Relaxed surfaces of SiAl6Zn3P4Se8 (I-4)

Miller indices refer to the conventional cell with roughly a = 5.5 Å, c = 32.9 Å. A slab's termination, or an adsorbate's site, needn't be the most stable one. Unless it was free, the lattice is the bulk crystal's, which may come from another functional.

A (105) slab (18 Al, 12 P, 24 Se, 3 Si and 9 Zn atoms), relaxed in r2SCAN with the first 22 atoms held:
66
Lattice="5.4803 0 0 -2.7401 21.3455 0 0 0 26.2115" pbc="T T F"
Se 1.388 17.35 11.172
Zn 2.74 15.31 11.342
Se 1.301 13.325 11.444
Al 2.74 11.418 11.657
Al 2.74 7.576 12.015
Se 1.311 9.502 11.964
P 1.423 5.621 12.205
Si 2.74 3.758 12.392
P 1.401 1.909 12.562
Se -1.465 19.335 12.848
Zn 0 21.333 12.81
Al 0 17.443 13.127
Al 0 13.551 13.443
Se -1.388 15.503 13.38
Se -1.301 11.544 13.572
Se 4.169 7.865 13.92
Zn 0 5.769 14.076
P 4.057 3.902 14.26
Al 0 1.999 14.493
P 4.08 0.082 14.744
Al 2.74 19.526 14.871
Se 1.465 17.501 15.039
Se 1.163 20.809 6.717
Se 1.622 12.872 7.047
Se 1.277 16.814 7.227
Zn 2.391 19.079 7.608
P 1.371 9.045 7.777
Al 2.408 14.866 7.92
P 1.231 5.505 8.192
Al 2.472 11.017 8.218
Se 1.219 1.598 8.529
Si 2.349 7.304 8.687
Al 0.057 21.092 8.747
Zn 2.417 3.674 8.966
Se -1.352 19.092 9.213
Al -0.043 17.129 9.26
Se -1.25 15.02 9.365
Se -1.266 11.428 9.719
Zn 0.057 9.28 9.808
P 4.092 7.439 10.061
Al 0.023 5.496 10.272
P 4.095 3.601 10.53
Al 0.018 1.684 10.645
Se 1.409 21.06 10.746
Se 1.378 13.824 15.366
Se 1.424 9.796 15.583
Zn 2.75 11.854 15.601
Al 2.787 7.775 15.93
Se 1.282 5.968 16.182
Al 2.78 4.06 16.312
P 1.408 2.113 16.396
Si 2.725 0.27 16.62
P -1.313 19.733 16.748
Se -1.307 15.834 17.029
Al -0.33 9.911 17.106
Zn 0.099 17.893 17.235
Al 0.064 13.901 17.419
Se -1.367 11.948 17.663
Zn 5.062 2.185 17.879
Se 4.097 8.049 17.873
Se 4.159 4.335 18.134
Al 2.352 19.853 18.244
P 3.785 0.386 18.563
Al 2.41 16.055 18.587
P 1.418 17.997 19.179
Se 1.476 14.034 19.268

A (105) slab (18 Al, 12 P, 24 Se, 3 Si and 9 Zn atoms), relaxed in r2SCAN with the first 24 atoms held:
66
Lattice="5.4803 0 0 -2.7401 21.3455 0 0 0 26.445" pbc="T T F"
Zn 0 4.517 11.07
Se 4.041 2.533 11.172
Al 0 0.625 11.386
Al 2.74 18.129 11.744
Se 1.311 20.055 11.693
P 1.423 16.174 11.934
Si 2.74 14.31 12.121
P 1.401 12.461 12.291
Zn 2.74 10.54 12.538
Se 1.275 8.543 12.576
Al 2.74 6.65 12.856
Se 1.352 4.71 13.109
Al 2.74 2.758 13.171
Se 1.439 0.751 13.301
Se -1.311 18.418 13.649
Zn 0 16.322 13.804
P -1.423 14.454 13.988
Al 0 12.552 14.222
P 4.08 10.635 14.473
Al 0 8.733 14.599
Se 4.205 6.708 14.768
Se 4.128 3.04 15.103
Zn 0 0.999 15.273
Se 1.301 20.36 15.375
Se 4.398 1.978 6.729
Se 4.011 5.889 6.848
P 1.378 19.556 7.521
Al -0.37 4.033 7.602
Al 5.247 0.194 7.921
P 1.214 16.022 7.911
Se 1.422 8.258 8.272
Se 1.239 12.077 8.322
Si 2.352 17.827 8.403
Zn 2.399 14.226 8.707
Al 2.735 6.327 8.801
Al 2.438 10.127 9.05
Se 1.437 4.241 9.087
Se 1.488 0.604 9.451
Zn 0.045 19.822 9.546
P -1.393 17.962 9.789
Al 0.025 16.043 9.999
P -1.402 14.152 10.256
Al -0.027 12.259 10.416
Se -1.232 10.176 10.529
Se 4.063 6.528 10.813
Al 2.718 18.416 15.568
Se 1.294 16.547 15.894
Al 2.779 14.62 16.046
P 1.406 12.678 16.12
Si 2.719 10.828 16.35
P 1.425 8.95 16.473
Se 1.42 5.06 16.76
Zn 2.833 7.098 16.968
Al 2.781 3.107 17.145
Se 1.324 1.175 17.322
Al 0.039 20.631 17.424
Se -1.259 18.532 17.485
Zn -0.423 12.745 17.603
Se -1.321 14.902 17.859
Al -0.394 9.061 17.971
Al -0.347 5.266 18.312
P 3.785 10.949 18.285
Zn 2.668 19.663 18.733
P 4.152 7.218 18.911
Se 4.182 3.267 19.004
Se 0.919 20.72 19.607

A (110) slab (18 Al, 12 P, 24 Se, 3 Si and 9 Zn atoms), relaxed in r2SCAN with the first 22 atoms held:
66
Lattice="7.7503 0 0 -3.8751 16.3682 0 0 0 23.7728" pbc="T T F"
Se -0.026 12.238 10.845
P -0.016 1.309 10.895
Se 3.839 6.728 10.892
P 3.891 1.309 11.013
Zn 1.938 2.623 10.954
Al 5.813 2.686 10.954
Se 0.036 6.728 11.015
Zn -1.938 8.184 10.954
Al 1.938 8.184 10.954
Al -1.938 13.682 10.954
Zn 1.938 13.745 10.954
Se 3.901 12.238 11.062
Al 0 0 12.891
Si 3.875 0 12.891
Se 1.829 4.13 12.917
Se 5.921 4.13 12.866
Al 3.875 5.402 12.891
Se -1.999 9.64 12.928
Se 1.999 9.64 12.855
Al 0 10.966 12.891
P -1.879 15.059 12.875
P 1.879 15.059 12.907
Se 3.907 7.11 6.161
Se 0.058 12.64 6.287
P 3.84 1.21 6.934
Se 3.871 12.207 6.923
Se -0.04 6.697 6.98
P 0.003 1.081 7.064
Zn 2.101 7.9 7.398
Al 5.656 7.853 7.401
Al 1.884 13.478 7.363
Zn -1.806 13.551 7.379
Zn 5.797 2.236 7.519
Al 1.93 2.236 7.58
Se 2.074 4.186 8.93
Se -1.839 9.637 8.902
Si 7.744 0.008 8.997
Al 3.862 0.076 8.955
Se 5.693 4.167 9.018
Al 0.004 5.357 9.041
Se 1.865 9.641 9.005
Al 3.888 10.96 9.017
P 1.974 15.076 9.023
P -1.99 15.079 9.073
P 3.886 1.343 14.703
Se 3.881 12.332 14.711
P 0.014 1.371 14.813
Al 1.978 2.723 14.878
Se 3.917 6.73 14.881
Se 0.006 6.77 14.852
Al -1.924 8.187 14.913
Al 1.925 13.69 14.881
Zn -1.908 13.803 14.914
Zn 5.79 2.716 14.956
Zn 1.969 8.241 15.024
Se 0.012 12.252 14.976
Si 3.935 16.059 16.243
Al -0.081 4.923 16.346
Al 3.81 10.508 16.278
Al -0.024 16.052 16.312
Se 1.998 4.007 16.826
Se -1.895 9.599 16.78
Se 1.819 9.681 16.914
P 2.053 15.019 16.879
Se 5.697 3.995 16.963
P -2.035 15.045 17.027

A (103) slab (18 Al, 12 P, 24 Se, 3 Si and 9 Zn atoms), relaxed in r2SCAN with the first 29 atoms held:
66
Lattice="5.4803 0 0 -2.7401 18.3165 0 0 0 28.6648" pbc="T T F"
Al 0 1.17 11.234
Al 2.74 7.314 11.253
Al 0 13.457 11.272
Se 1.439 5.389 11.839
Se -1.275 11.525 11.9
P 1.423 17.628 11.867
Si 2.74 15.857 12.477
Se 1.429 1.889 13.022
Se 4.128 8.031 13.069
P 1.401 14.096 13.067
Zn 0 6.084 13.701
Zn 2.74 12.283 13.748
Zn 0 18.201 13.654
Se 1.275 10.348 14.244
Se 4.041 4.176 14.256
P -1.423 16.425 14.262
Al 0 2.368 14.901
Al 2.74 8.57 14.95
Al 0 14.627 14.926
Se 4.052 0.574 15.64
Se 1.352 6.739 15.641
P -1.401 12.819 15.61
Al 2.74 17.027 16.131
Al 2.74 4.854 16.15
Al 0 10.997 16.169
Se 1.439 2.93 16.737
Se -1.275 9.065 16.797
P 1.423 15.168 16.765
Si 2.74 13.397 17.374
P 4.698 2.154 7.289
Se 0.821 3.738 7.942
Se -1.472 10.505 8.007
P 1.328 16.728 7.969
Si 5.251 0.24 8.231
Zn 2.82 2.401 8.807
Zn 2.427 15.023 9.13
Zn -0.346 8.859 9.186
Se 4.034 6.627 9.303
Se 1.254 12.905 9.267
P 1.519 0.572 9.502
Al 2.836 11.101 9.914
Al -0.071 4.786 10.047
Al 0.09 17.017 10.018
Se 1.434 9.247 10.731
P -1.383 15.286 10.708
Se 3.986 3.053 10.888
P 1.45 11.627 17.932
Se 4.104 5.549 17.993
Se -1.36 17.749 17.963
Zn 0.009 3.681 18.625
Zn -0.074 15.748 18.565
Zn 2.96 10.008 18.855
Se 4.144 1.659 19.148
Se 1.47 7.961 19.184
P -1.505 13.961 19.161
Al 0.09 12.24 19.806
Al 2.738 18.075 19.931
Al 2.806 6.119 19.964
Al 1.933 14.05 20.375
Al 2.373 2.132 20.576
Se 1.358 4.25 20.644
Al -0.302 8.516 20.647
P -1.235 10.576 20.745
Se 1.232 16.336 20.658
Se 4.218 6.69 21.737
Se 1.319 0.473 21.756

A (107) slab (18 Al, 12 P, 24 Se, 3 Si and 9 Zn atoms), relaxed in r2SCAN with the first 24 atoms held:
66
Lattice="5.4803 0 0 -2.7401 25.2157 0 0 0 24.3418" pbc="T T F"
Se -1.311 24.842 10.257
Se 1.439 3.312 10.527
Al 2.74 5.313 10.734
Se 1.352 7.247 10.997
Al 2.74 9.203 11.072
Se 1.275 11.115 11.112
Zn 2.74 13.091 11.407
P 1.401 15.027 11.483
Si 2.74 16.878 11.623
P 1.423 18.747 11.75
Al 2.74 20.706 11.888
Se 1.311 22.614 12.159
Al 2.74 24.554 12.175
Se 4.041 1.254 12.283
Zn 0 3.228 12.513
Se 4.128 5.268 12.686
Se 4.205 8.941 12.966
Al 0 10.966 13.138
P 4.08 12.862 13.33
Al 0 14.794 13.402
P -1.423 16.709 13.489
Zn 0 18.581 13.619
Se -1.311 20.674 13.814
Se -1.301 24.358 14.085
Se 1.685 11.595 6.611
Se 1.167 7.724 6.743
Al 2.311 9.51 7.531
Se 1.252 15.326 7.504
Se 4.367 1.531 7.822
P 1.206 19.294 7.753
Al 2.488 13.313 7.879
P 1.336 22.846 7.96
Zn 2.407 17.406 8.242
Se 3.996 5.371 8.639
Si 2.328 21.001 8.554
Al 2.431 24.745 8.712
Zn 0.115 7.373 8.86
Al -0.338 3.366 9.028
Se 4.076 9.448 9.089
Se -1.211 13.078 9.365
Al -0.019 15.158 9.604
P -1.401 17.046 9.756
Al 0.023 18.959 9.816
P -1.407 20.878 9.93
Zn 0.027 22.752 10.02
Al 2.778 1.148 14.434
Se 1.332 3.068 14.554
Al 2.765 4.982 14.725
Se 1.426 7 14.659
P 1.427 10.887 15.02
Zn 2.829 8.971 15.215
Si 2.716 12.762 15.218
P 1.401 14.627 15.298
Al 2.768 16.564 15.537
Al 2.492 20.464 15.495
Se 1.256 18.478 15.738
Zn 2.372 24.222 15.766
Al -0.349 6.945 16.22
Se 3.957 0.932 16.384
Al -0.394 10.757 16.519
Se 4.184 4.864 16.572
Zn -0.44 14.482 16.775
Se 1.8 22.163 16.777
P 4.16 8.781 17.139
P 3.79 12.576 17.141
Se -1.325 16.582 17.364

A (106) slab (36 Al, 24 P, 48 Se, 6 Si and 18 Zn atoms), relaxed in r2SCAN with the first 66 atoms held:
132
Lattice="5.4803 0 0 0 46.3992 0 0 0 25.694" pbc="T T F"
Se 4.041 1.847 10.837
Zn 0 19.225 10.84
Se 4.015 32.846 10.846
Zn 0 3.832 10.914
Se 4.128 5.88 10.931
Se 4.205 9.564 10.929
Al 0 11.595 10.944
Al 0 15.432 10.914
P 4.057 17.348 10.854
Se 4.169 21.326 10.875
Se 4.18 25.021 10.862
Al 0 27.032 10.914
P 4.141 36.775 10.916
Si 0 38.632 10.914
P 4.163 40.505 10.897
Al 0 42.469 10.885
Al 0 46.327 10.876
P 4.08 13.5 10.991
Se 4.092 28.981 11.029
Al 0 30.937 10.953
Zn 0 34.839 10.989
Se 4.052 44.391 11.009
Al 2.74 1.891 12.848
Se 1.275 7.705 12.779
P 1.401 11.633 12.849
Si 2.74 13.49 12.848
P 1.423 15.363 12.83
Al 2.74 17.327 12.818
Al 2.74 21.185 12.81
Se 1.301 23.104 12.77
Zn 2.74 25.09 12.848
Al 2.74 36.69 12.848
P 1.317 38.606 12.787
Zn 2.74 40.482 12.773
Se 1.429 42.584 12.808
Se 1.439 46.279 12.795
Al 2.74 5.795 12.886
Zn 2.74 9.698 12.922
Se 1.311 19.25 12.942
Se 1.388 27.138 12.864
Se 1.465 30.821 12.862
Al 2.74 32.853 12.878
P 1.34 34.758 12.924
Se 1.352 3.84 12.962
P 4.057 13.464 14.72
Zn 0 15.341 14.707
Se 4.169 17.443 14.741
Se 4.18 21.137 14.728
Se 4.015 28.963 14.712
Al 0 42.443 14.743
Se 4.041 44.362 14.703
Se 4.128 1.996 14.797
Se 4.205 5.68 14.795
Al 0 7.712 14.811
Al 0 11.548 14.781
Al 0 23.148 14.781
Al 0 27.053 14.819
P 4.141 32.891 14.783
Si 0 34.748 14.781
P 4.163 36.621 14.764
Al 0 38.585 14.751
Zn 0 46.348 14.781
P 4.08 9.617 14.857
Se 4.092 25.097 14.895
Zn 0 30.955 14.855
Se 4.052 40.508 14.875
Se 4.423 32.979 6.33
Se 4.353 1.79 6.419
Se 3.916 29.124 6.755
P 4.108 44.311 6.779
Se 3.917 9.732 6.875
Se 3.987 36.767 6.927
P 3.956 40.732 6.851
Se 4.028 5.704 6.958
Al 5.052 30.973 7.4
Al 5.186 46.231 7.429
Al 5.145 3.69 7.468
Al 5.219 34.795 7.463
Zn 5.145 38.898 7.506
Zn 5.148 7.915 7.562
Si 5.057 42.495 7.576
Se 1.63 23.033 8.304
P 1.198 15.596 8.836
P 1.307 19.16 8.765
Se 1.257 26.927 8.826
Zn 2.816 44.351 8.82
Se 1.463 0.096 8.948
Se 1.491 3.711 8.921
Al 2.833 9.802 8.935
Se 1.238 11.656 8.852
Zn 2.85 28.942 8.885
Al 2.785 40.582 8.936
P 1.345 42.503 8.937
Al 2.701 5.819 9.006
Se 1.338 31.029 8.961
Se 1.525 34.677 8.958
Al 2.717 36.775 9.032
P 1.339 38.669 9.043
Se 1.401 7.776 9.165
Al 2.427 21.094 9.344
Zn 2.395 13.717 9.444
Al 2.404 24.951 9.356
Si 2.306 17.357 9.479
Zn 2.313 36.57 16.211
Al 2.278 29.049 16.304
Al 2.299 32.837 16.259
Al 2.333 44.347 16.279
Al 2.483 17.363 16.42
Zn 2.338 21.132 16.393
Se 1.423 3.865 16.63
Se 1.418 38.7 16.588
P 1.427 7.775 16.704
Si 2.729 9.661 16.745
P 1.406 11.522 16.691
Se 1.344 26.991 16.739
P 1.046 34.721 16.733
Al 2.794 1.9 16.833
Al 2.775 13.476 16.763
Se 1.258 15.399 16.839
Se 1.184 23.112 16.773
Se 1.259 42.415 16.757
P 1.239 30.953 16.921
Se 1.315 46.355 16.908
Zn 2.838 5.895 17.016
Se 1.781 19.16 17.56
Al 5.139 3.947 18.199
Al 5.093 7.768 18.206
Zn 5.054 11.485 18.173
Se 4.152 13.616 18.607
Se 4.185 1.882 18.705
P 3.79 9.618 18.691
P 4.154 5.834 18.964

A (112) slab (18 Al, 12 P, 24 Se, 3 Si and 9 Zn atoms), relaxed in r2SCAN with the first 22 atoms held:
66
Lattice="7.7503 0 0 0 16.8207 0 0 0 24.4037" pbc="T T F"
Se 3.839 6.115 10.741
P 1.997 14.658 10.819
Se 0.036 6.086 10.861
P 5.754 14.651 10.85
Al 1.938 7.518 11.136
Zn 5.813 7.518 11.136
Al 0 15.928 11.136
Si 3.875 15.928 11.136
Se 7.725 11.487 11.965
Se 1.829 3.121 12.113
Se 5.921 3.132 12.063
Se 3.901 11.437 12.176
Al 3.875 4.364 12.381
Zn 1.938 12.929 12.418
Al 5.813 12.868 12.403
Se 1.999 8.497 13.322
P 3.859 16.769 13.266
Se 5.751 8.48 13.393
P 0.016 16.742 13.381
Zn 5.813 1.213 13.626
Al 1.938 1.275 13.641
Al 0 9.778 13.663
Se 3.888 7.611 6.263
P 5.911 15.607 6.826
Se 7.689 6.941 6.965
P 1.834 15.544 6.965
Zn 2.051 7.985 7.638
Al 5.656 7.967 7.63
Al 3.904 16.404 7.771
Si 7.7 16.395 7.803
Se 2.045 4.009 8.126
Se 3.86 12.419 8.138
Se 5.706 3.966 8.254
Se 0.014 12.353 8.42
Al 0.033 5.042 8.584
Al 1.846 13.733 8.568
Zn 5.926 13.841 8.551
Se 5.873 9.384 9.516
P 7.749 0.891 9.59
Se 1.861 9.371 9.613
P 3.871 0.855 9.71
Zn 1.945 2.255 9.686
Al 5.801 2.233 9.791
Al 3.866 10.705 9.812
Se 7.746 5.343 14.55
P 1.914 13.801 14.609
P 5.859 13.813 14.559
Se 3.922 5.217 14.659
Si 0.004 15.05 14.924
Zn 2.011 6.712 15.05
Al 5.786 6.677 14.977
Al 3.892 15.13 14.988
Al 7.706 3.28 15.571
Al 1.914 11.866 15.814
Zn 5.891 11.929 15.818
Se 2.037 2.285 15.893
Se 5.645 2.304 16.027
Se 0.043 10.462 16.06
Al 5.83 0.057 16.818
Se 3.871 11.018 16.846
Zn 1.93 0.038 16.878
Al 3.81 8.562 16.975
Se 5.878 7.611 17.146
P 7.741 15.625 17.063
P 3.905 15.765 17.227
Se 1.823 7.579 17.284

A (110) slab (36 Al, 24 P, 48 Se, 6 Si and 18 Zn atoms), relaxed in r2SCAN with the first 68 atoms held:
132
Lattice="7.7503 0 0 0 32.7365 0 0 0 25.7826" pbc="T T F"
Se 7.725 12.238 10.845
Se 3.85 28.606 10.845
P 7.734 1.309 10.895
Se 3.839 6.728 10.892
P 3.859 17.677 10.895
Se 7.714 23.096 10.892
P 3.891 1.309 11.013
Zn 1.938 2.623 10.954
Al 5.813 2.686 10.954
Se 0.036 6.728 11.015
Al 1.938 8.184 10.954
Zn 5.813 8.184 10.954
Zn 1.938 13.745 10.954
Al 5.813 13.682 10.954
P 0.016 17.677 11.013
Zn 5.813 18.991 10.954
Al 1.938 19.054 10.954
Se 3.911 23.096 11.015
Zn 1.938 24.552 10.954
Al 5.813 24.552 10.954
Al 1.938 30.051 10.954
Zn 5.813 30.113 10.954
Se 3.901 12.238 11.062
Se 0.026 28.606 11.062
Al 0 0 12.891
Si 3.875 0 12.891
Se 1.829 4.13 12.917
Se 5.921 4.13 12.866
Al 3.875 5.402 12.891
Se 1.999 9.64 12.855
Se 5.751 9.64 12.928
Al 0 10.966 12.891
P 1.879 15.059 12.907
P 5.872 15.059 12.875
Si 0 16.368 12.891
Al 3.875 16.368 12.891
Se 2.046 20.499 12.866
Se 5.704 20.499 12.917
Al 0 21.77 12.891
Se 1.876 26.009 12.928
Se 5.874 26.009 12.855
Al 3.875 27.334 12.891
P 1.997 31.428 12.875
P 5.754 31.428 12.907
Se 3.85 12.238 14.72
Se 7.725 28.606 14.72
P 3.859 1.309 14.77
Zn 5.813 2.623 14.829
Al 1.938 2.686 14.829
Se 7.714 6.728 14.767
Zn 1.938 8.184 14.829
Al 5.813 8.184 14.829
Al 1.938 13.682 14.829
Zn 5.813 13.745 14.829
P 7.734 17.677 14.77
Zn 1.938 18.991 14.829
Al 5.813 19.054 14.829
Se 3.839 23.096 14.767
Al 1.938 24.552 14.829
Zn 5.813 24.552 14.829
Zn 1.938 30.113 14.829
Al 5.813 30.051 14.829
P 0.016 1.309 14.888
Se 3.911 6.728 14.891
Se 0.026 12.238 14.937
P 3.891 17.677 14.888
Se 0.036 23.096 14.891
Se 3.901 28.606 14.937
Se 0.032 23.487 6.158
Se 3.921 28.932 6.307
P 7.715 17.598 6.939
Se 7.74 28.544 6.942
Se 3.836 23.048 6.987
P 3.881 17.439 7.066
Al 1.785 24.198 7.405
Zn 5.968 24.241 7.402
Zn 2.082 29.843 7.426
Al 5.73 29.769 7.407
Zn 1.936 18.562 7.549
Al 5.793 18.585 7.573
Si 0.033 0.296 8.818
Se 2.073 3.944 8.899
Se 5.955 9.529 8.938
Al 7.613 16.364 8.902
Se 5.949 20.548 8.939
Se 2.044 25.992 8.907
P 5.947 31.471 8.941
Se 5.781 3.981 8.975
Se 1.94 9.502 8.994
P 5.725 14.927 8.969
Si 3.968 16.326 8.991
Se 1.807 20.539 9.029
Al 3.876 21.695 9.05
Se 5.738 26 9.008
Al 0.017 27.294 9.027
P 1.832 31.465 9.024
P 1.974 15.302 9.285
Al 3.902 32.398 9.418
Al 0.099 4.902 9.503
Al 3.97 10.456 9.512
Al 3.776 21.27 16.28
Al 7.655 26.824 16.271
Al 7.724 16.03 16.365
P 1.901 31.67 16.498
Al 7.749 5.327 16.733
Se 2.069 4.17 16.754
Se 5.676 4.18 16.844
Se 5.887 9.631 16.774
Al 3.859 10.926 16.756
P 2.043 15.097 16.759
P 5.678 15.102 16.842
Se 5.844 20.349 16.808
Se 1.935 25.87 16.789
Se 5.67 25.897 16.845
P 5.901 31.295 16.814
Si 7.657 32.694 16.792
Se 1.832 9.624 16.875
Se 1.802 20.313 16.883
Al 4.013 32.732 16.881
Si 3.842 16.665 16.965
Zn 1.939 2.194 18.233
Al 5.833 2.217 18.21
Al 2.09 7.83 18.377
Zn 5.657 7.873 18.38
Al 5.895 13.401 18.376
Zn 1.793 13.474 18.356
P 7.744 1.07 18.717
P 3.91 1.229 18.844
Se 0.039 6.68 18.796
Se 3.885 12.176 18.84
Se 7.704 12.564 19.476
Se 3.843 7.119 19.625

A (110) slab (36 Al, 24 P, 48 Se, 6 Si and 18 Zn atoms), relaxed in r2SCAN with the first 68 atoms held:
132
Lattice="7.7503 0 0 0 32.7365 0 0 0 25.7826" pbc="T T F"
Se 7.725 12.238 10.845
Se 3.85 28.606 10.845
P 7.734 1.309 10.895
Se 3.839 6.728 10.892
P 3.859 17.677 10.895
Se 7.714 23.096 10.892
P 3.891 1.309 11.013
Zn 1.938 2.623 10.954
Al 5.813 2.686 10.954
Se 0.036 6.728 11.015
Al 1.938 8.184 10.954
Zn 5.813 8.184 10.954
Zn 1.938 13.745 10.954
Al 5.813 13.682 10.954
P 0.016 17.677 11.013
Zn 5.813 18.991 10.954
Al 1.938 19.054 10.954
Se 3.911 23.096 11.015
Zn 1.938 24.552 10.954
Al 5.813 24.552 10.954
Al 1.938 30.051 10.954
Zn 5.813 30.113 10.954
Se 3.901 12.238 11.062
Se 0.026 28.606 11.062
Al 0 0 12.891
Si 3.875 0 12.891
Se 1.829 4.13 12.917
Se 5.921 4.13 12.866
Al 3.875 5.402 12.891
Se 1.999 9.64 12.855
Se 5.751 9.64 12.928
Al 0 10.966 12.891
P 1.879 15.059 12.907
P 5.872 15.059 12.875
Si 0 16.368 12.891
Al 3.875 16.368 12.891
Se 2.046 20.499 12.866
Se 5.704 20.499 12.917
Al 0 21.77 12.891
Se 1.876 26.009 12.928
Se 5.874 26.009 12.855
Al 3.875 27.334 12.891
P 1.997 31.428 12.875
P 5.754 31.428 12.907
Se 3.85 12.238 14.72
Se 7.725 28.606 14.72
P 3.859 1.309 14.77
Zn 5.813 2.623 14.829
Al 1.938 2.686 14.829
Se 7.714 6.728 14.767
Zn 1.938 8.184 14.829
Al 5.813 8.184 14.829
Al 1.938 13.682 14.829
Zn 5.813 13.745 14.829
P 7.734 17.677 14.77
Zn 1.938 18.991 14.829
Al 5.813 19.054 14.829
Se 3.839 23.096 14.767
Al 1.938 24.552 14.829
Zn 5.813 24.552 14.829
Zn 1.938 30.113 14.829
Al 5.813 30.051 14.829
P 0.016 1.309 14.888
Se 3.911 6.728 14.891
Se 0.026 12.238 14.937
P 3.891 17.677 14.888
Se 0.036 23.096 14.891
Se 3.901 28.606 14.937
Se 0.032 23.486 6.159
Se 3.926 28.928 6.307
Se 7.744 28.542 6.941
P 7.712 17.597 6.95
Se 3.835 23.049 6.985
P 3.882 17.432 7.073
Al 1.785 24.198 7.405
Zn 5.968 24.241 7.402
Zn 2.085 29.838 7.422
Al 5.736 29.766 7.405
Zn 1.939 18.561 7.547
Al 5.789 18.585 7.585
Si 0.037 0.284 8.833
Se 2.068 3.943 8.897
Se 5.951 9.523 8.934
Al 7.637 16.351 8.913
Se 5.951 20.553 8.94
Se 2.045 25.992 8.907
P 5.95 31.47 8.939
Se 5.777 3.982 8.976
Se 1.94 9.504 8.996
P 5.727 14.94 8.983
Si 3.948 16.317 9.003
Se 1.806 20.538 9.026
Al 3.876 21.696 9.049
Se 5.738 26 9.008
Al 0.018 27.293 9.028
P 1.839 31.462 9.019
P 1.978 15.232 9.217
Al 3.905 32.404 9.416
Al 0.095 4.901 9.502
Al 3.97 10.457 9.513
Al 3.781 21.269 16.281
Al 7.655 26.825 16.269
Al 7.72 16.036 16.367
P 1.897 31.6 16.566
Al 7.749 5.328 16.734
Se 2.069 4.17 16.756
Se 5.675 4.185 16.843
Se 5.887 9.631 16.775
Al 3.857 10.925 16.755
P 2.036 15.094 16.764
P 5.675 15.102 16.844
Se 5.848 20.35 16.807
Se 1.936 25.873 16.787
Se 5.674 25.892 16.849
P 5.899 31.308 16.799
Si 7.677 32.685 16.779
Se 1.831 9.624 16.876
Si 3.838 16.653 16.949
Se 1.807 20.311 16.886
Al 3.989 32.72 16.87
Zn 1.936 2.193 18.235
Al 5.837 2.217 18.197
Al 2.09 7.83 18.378
Zn 5.657 7.873 18.38
Al 5.89 13.398 18.378
Zn 1.79 13.47 18.361
P 7.743 1.064 18.71
P 3.913 1.229 18.832
Se 0.04 6.681 18.798
Se 3.882 12.174 18.842
Se 7.699 12.56 19.476
Se 3.844 7.118 19.624
